Relaxed structures: F-43m ZnTe(111)A on R-3m Bi2Te2S(0001)

4 cells of ZnTe(111)A on 4 of Bi2Te2S(0001), with [1-10] along [1-210]; the film is strained by −1.0% and −1.0% in the plane and +0.8% along its normal. The learned potential PET-MAD placed the film on the substrate, for up to three pairs of terminations. DFT then relaxed up to 6 Å on each side of the interface, with the rest of the substrate held and the rest of the film rigid, and the same atoms of each slab alone.

The interface (24 Bi, 12 S, 52 Te and 28 Zn atoms), relaxed in r2SCAN+rVV10:
116
Lattice="8.5184 0 0 -4.2592 7.3771 0 0 0 67.2" pbc="T T F"
Te 0.006 0.003 7.082
Te 4.265 0.003 7.082
Te -2.124 3.692 7.082
Te 2.136 3.692 7.082
Bi 2.135 1.235 8.854
Bi 6.394 1.235 8.854
Bi 0.005 4.924 8.854
Bi 4.264 4.924 8.854
S 0.005 2.462 10.597
S 4.264 2.462 10.597
S -2.125 6.15 10.597
S 2.134 6.15 10.597
Bi 0 0 12.321
Bi 4.259 0 12.321
Bi -2.13 3.689 12.321
Bi 2.13 3.689 12.321
Te 2.13 1.23 14.098
Te 6.389 1.23 14.098
Te 0 4.918 14.098
Te 4.259 4.918 14.098
Te 0 2.459 17.277
Te 4.259 2.459 17.277
Te -2.13 6.148 17.277
Te 2.13 6.148 17.277
Bi 0 0 19.054
Bi 4.259 0 19.054
Bi -2.13 3.689 19.054
Bi 2.13 3.689 19.054
S 2.13 1.23 20.785
S 6.389 1.23 20.785
S 0 4.918 20.785
S 4.259 4.918 20.785
Bi 0 2.459 22.515
Bi 4.259 2.459 22.515
Bi -2.13 6.148 22.515
Bi 2.13 6.148 22.515
Te 0 0 24.292
Te 4.259 0 24.292
Te -2.13 3.689 24.292
Te 2.13 3.689 24.292
Te 2.13 1.23 27.471
Te 6.389 1.23 27.471
Te 0 4.918 27.471
Te 4.259 4.918 27.471
Bi 0 2.459 29.248
Bi 4.259 2.459 29.248
Bi -2.13 6.148 29.248
Bi 2.13 6.148 29.248
S -2.129 3.687 30.949
S 4.258 0 30.986
S 8.515 0 30.985
S 2.127 3.69 30.984
Bi 2.13 1.227 32.7
Bi 6.388 1.195 32.698
Bi 0.028 4.933 32.698
Bi 4.235 4.93 32.697
Te -0.008 2.462 34.46
Te 4.256 2.461 34.462
Te -2.134 6.147 34.461
Te 2.129 6.146 34.504
Zn 0.12 2.389 37.485
Zn 4.108 2.368 37.49
Zn -2.126 6.325 37.491
Te 6.373 3.698 37.817
Te 2.118 3.927 37.756
Te 0.233 7.243 37.753
Te 4.046 7.267 37.757
Zn 4.261 -0.001 40.382
Zn 8.511 0.005 40.386
Zn 2.122 3.694 40.386
Zn 6.38 3.695 40.474
Te 2.131 1.23 41.3
Te 6.386 1.225 41.332
Te 0.003 4.924 41.331
Te 4.244 4.928 41.331
Zn 2.12 1.237 43.952
Zn 6.379 1.237 43.952
Zn -0.01 4.925 43.952
Zn 4.249 4.925 43.952
Te -0.011 2.465 44.858
Te 4.248 2.465 44.858
Te -2.141 6.154 44.858
Te 2.119 6.154 44.858
Zn -0.01 2.466 47.492
Zn 4.249 2.466 47.492
Zn -2.14 6.155 47.492
Zn 2.12 6.155 47.492
Te 4.248 0.006 48.398
Te 8.507 0.006 48.398
Te 2.119 3.695 48.398
Te 6.378 3.695 48.398
Zn 4.249 0.007 51.032
Zn 8.508 0.007 51.032
Zn 2.12 3.696 51.032
Zn 6.379 3.696 51.032
Te 2.119 1.236 51.938
Te 6.378 1.236 51.938
Te -0.011 4.924 51.938
Te 4.248 4.924 51.938
Zn 2.12 1.237 54.572
Zn 6.379 1.237 54.572
Zn -0.01 4.925 54.572
Zn 4.249 4.925 54.572
Te 4.25 2.466 55.231
Te -0.013 2.462 55.539
Te -2.145 6.158 55.539
Te 2.122 6.157 55.538
Zn 4.239 2.468 57.715
Zn -0.025 2.307 58.223
Zn 2.257 6.244 58.22
Zn -2.293 6.252 58.221
Te 2.157 3.671 59.044
Te 6.317 3.68 59.046
Te 4.241 0.07 59.052
Te 8.496 0.013 59.387
Zn 4.244 2.478 60.152

The strained slab of F-43m ZnTe(111)A alone (28 Te and 28 Zn atoms), relaxed in r2SCAN+rVV10:
56
Lattice="8.5184 0 0 -4.2592 7.3771 0 0 0 35.84" pbc="T T F"
Zn 0.141 2.381 6.702
Zn 4.101 2.359 6.702
Te 2.125 3.931 6.724
Zn -2.119 6.341 6.703
Te 0.244 7.24 6.723
Te 4.049 7.264 6.723
Te 6.382 3.697 6.776
Zn 2.133 3.701 9.367
Zn 0.018 7.37 9.365
Zn 4.253 7.374 9.366
Zn -2.128 3.692 9.451
Te 2.139 1.228 10.29
Te 6.396 1.224 10.325
Te 0.012 4.92 10.325
Te 4.257 4.923 10.325
Zn 2.134 1.229 12.945
Zn 6.393 1.229 12.945
Zn 0.004 4.917 12.945
Zn 4.263 4.917 12.945
Te 0.003 2.457 13.851
Te 4.262 2.457 13.851
Te -2.127 6.146 13.851
Te 2.133 6.146 13.851
Zn 0.004 2.458 16.485
Zn 4.263 2.458 16.485
Zn -2.126 6.147 16.485
Zn 2.134 6.147 16.485
Te -2.127 3.687 17.391
Te 2.133 3.687 17.391
Te -4.256 7.375 17.391
Te 0.003 7.375 17.391
Zn -2.126 3.688 20.026
Zn 2.134 3.688 20.026
Zn -4.255 7.376 20.026
Zn 0.004 7.376 20.026
Te 2.133 1.228 20.931
Te 6.392 1.228 20.931
Te 0.003 4.916 20.931
Te 4.262 4.916 20.931
Zn 2.134 1.229 23.566
Zn 6.393 1.229 23.566
Zn 0.004 4.917 23.566
Zn 4.263 4.917 23.566
Te 4.264 2.458 24.224
Te 0.001 2.454 24.532
Te -2.131 6.149 24.532
Te 2.136 6.149 24.531
Zn 4.253 2.46 26.708
Zn -0.011 2.299 27.216
Zn -2.28 6.244 27.215
Zn 2.271 6.236 27.213
Te 4.255 0.062 28.045
Te 2.171 3.663 28.038
Te 6.331 3.671 28.039
Te 8.51 0.005 28.381
Zn 4.258 2.469 29.146

The interface (24 Bi, 12 S, 52 Te and 28 Zn atoms), relaxed in r2SCAN+rVV10:
116
Lattice="8.5184 0 0 -4.2592 7.3771 0 0 0 67.2" pbc="T T F"
Te 0.006 0.003 6.629
Te 4.265 0.003 6.629
Te -2.124 3.692 6.629
Te 2.136 3.692 6.629
Bi 2.135 1.235 8.401
Bi 6.394 1.235 8.401
Bi 0.005 4.924 8.401
Bi 4.264 4.924 8.401
S 0.005 2.462 10.143
S 4.264 2.462 10.143
S -2.125 6.15 10.143
S 2.134 6.15 10.143
Bi 0 0 11.867
Bi 4.259 0 11.867
Bi -2.13 3.689 11.867
Bi 2.13 3.689 11.867
Te 2.13 1.23 13.645
Te 6.389 1.23 13.645
Te 0 4.918 13.645
Te 4.259 4.918 13.645
Te 0 2.459 16.824
Te 4.259 2.459 16.824
Te -2.13 6.148 16.824
Te 2.13 6.148 16.824
Bi 0 0 18.601
Bi 4.259 0 18.601
Bi -2.13 3.689 18.601
Bi 2.13 3.689 18.601
S 2.13 1.23 20.331
S 6.389 1.23 20.331
S 0 4.918 20.331
S 4.259 4.918 20.331
Bi 0 2.459 22.061
Bi 4.259 2.459 22.061
Bi -2.13 6.148 22.061
Bi 2.13 6.148 22.061
Te 0 0 23.838
Te 4.259 0 23.838
Te -2.13 3.689 23.838
Te 2.13 3.689 23.838
Te 2.13 1.23 27.018
Te 6.389 1.23 27.018
Te 0 4.918 27.018
Te 4.259 4.918 27.018
Bi 0 2.459 28.795
Bi 4.259 2.459 28.795
Bi -2.13 6.148 28.795
Bi 2.13 6.148 28.795
S 2.129 3.757 30.509
S 0.048 7.349 30.503
S 4.201 7.345 30.511
S 6.382 3.692 30.568
Bi 2.123 1.234 32.176
Bi 6.384 1.218 32.276
Bi 0.006 4.924 32.275
Bi 4.248 4.923 32.274
Te 0.058 2.424 34.002
Te 4.18 2.42 34.001
Te -2.136 6.238 33.997
Te 2.121 6.151 34.085
Te -2.142 3.718 36.432
Zn 6.373 1.499 38.047
Zn -0.219 4.839 38.045
Zn 4.458 4.833 38.045
Te 2.124 6.18 38.641
Zn 2.108 1.277 39.043
Te -0.046 2.516 39.326
Te 4.272 2.506 39.316
Te -2.137 6.164 39.311
Zn 2.115 6.191 41.557
Zn -0.003 2.497 41.919
Zn 4.237 2.497 41.911
Zn -2.142 6.202 41.908
Te -0.011 0.043 42.733
Te 4.248 0.043 42.733
Te -2.14 3.731 42.733
Te 2.119 3.731 42.733
Zn -0.01 0.043 45.368
Zn 4.249 0.043 45.368
Zn -2.139 3.732 45.368
Zn 2.12 3.732 45.368
Te 2.119 1.272 46.273
Te 6.378 1.272 46.273
Te -0.011 4.961 46.273
Te 4.248 4.961 46.273
Zn 2.12 1.273 48.908
Zn 6.379 1.273 48.908
Zn -0.01 4.962 48.908
Zn 4.249 4.962 48.908
Te -0.011 2.502 49.813
Te 4.248 2.502 49.813
Te -2.141 6.19 49.813
Te 2.119 6.19 49.813
Zn -0.01 2.503 52.448
Zn 4.249 2.503 52.448
Zn -2.139 6.191 52.448
Zn 2.12 6.191 52.448
Te -0.011 0.043 53.353
Te 4.248 0.043 53.353
Te -2.14 3.731 53.353
Te 2.119 3.731 53.353
Zn -0.002 0.06 55.984
Zn 4.224 0.062 55.984
Zn -2.147 3.741 55.978
Zn 2.112 3.723 55.985
Te 2.11 1.282 56.864
Te 6.369 1.266 56.893
Te -0.007 4.978 56.895
Te 4.229 4.976 56.897
Zn 6.364 1.841 59.448
Zn 2.106 1.291 59.485
Zn -0.503 4.7 59.453
Zn 4.72 4.696 59.455
Te 0.028 2.486 60.623
Te 4.185 2.486 60.621
Te -2.152 6.267 60.619

The strained slab of F-43m ZnTe(111)A alone (28 Te and 28 Zn atoms), relaxed in r2SCAN+rVV10:
56
Lattice="8.5184 0 0 -4.2592 7.3771 0 0 0 38.4" pbc="T T F"
Te -2.142 3.738 7.046
Zn 6.372 1.558 8.733
Zn -0.257 4.831 8.735
Zn 4.493 4.826 8.733
Te 2.121 6.194 9.329
Zn 2.103 1.288 9.791
Te -0.054 2.531 10.044
Te 4.271 2.519 10.026
Te -2.14 6.172 10.026
Zn 2.113 6.198 12.251
Zn -0.006 2.503 12.636
Zn 4.236 2.503 12.624
Zn -2.144 6.207 12.623
Te -0.013 0.048 13.441
Te 4.246 0.048 13.441
Te -2.142 3.737 13.441
Te 2.117 3.737 13.441
Zn -0.012 0.049 16.075
Zn 4.247 0.049 16.075
Zn -2.141 3.738 16.075
Zn 2.118 3.738 16.075
Te 2.117 1.278 16.981
Te 6.376 1.278 16.981
Te -0.013 4.966 16.981
Te 4.246 4.966 16.981
Zn 2.118 1.279 19.615
Zn 6.377 1.279 19.615
Zn -0.012 4.967 19.615
Zn 4.247 4.967 19.615
Te -0.013 2.507 20.521
Te 4.246 2.507 20.521
Te -2.142 6.196 20.521
Te 2.117 6.196 20.521
Zn -0.012 2.508 23.155
Zn 4.247 2.508 23.155
Zn -2.141 6.197 23.155
Zn 2.118 6.197 23.155
Te -0.013 0.048 24.061
Te 4.246 0.048 24.061
Te -2.142 3.737 24.061
Te 2.117 3.737 24.061
Zn -0.004 0.065 26.692
Zn 4.222 0.068 26.691
Zn -2.149 3.747 26.685
Zn 2.111 3.729 26.692
Te 2.108 1.288 27.572
Te 6.367 1.272 27.601
Te -0.009 4.984 27.603
Te 4.227 4.981 27.604
Zn 2.104 1.296 30.192
Zn 6.362 1.846 30.156
Zn -0.505 4.706 30.16
Zn 4.718 4.702 30.163
Te 0.026 2.492 31.33
Te 4.183 2.492 31.329
Te -2.154 6.273 31.326
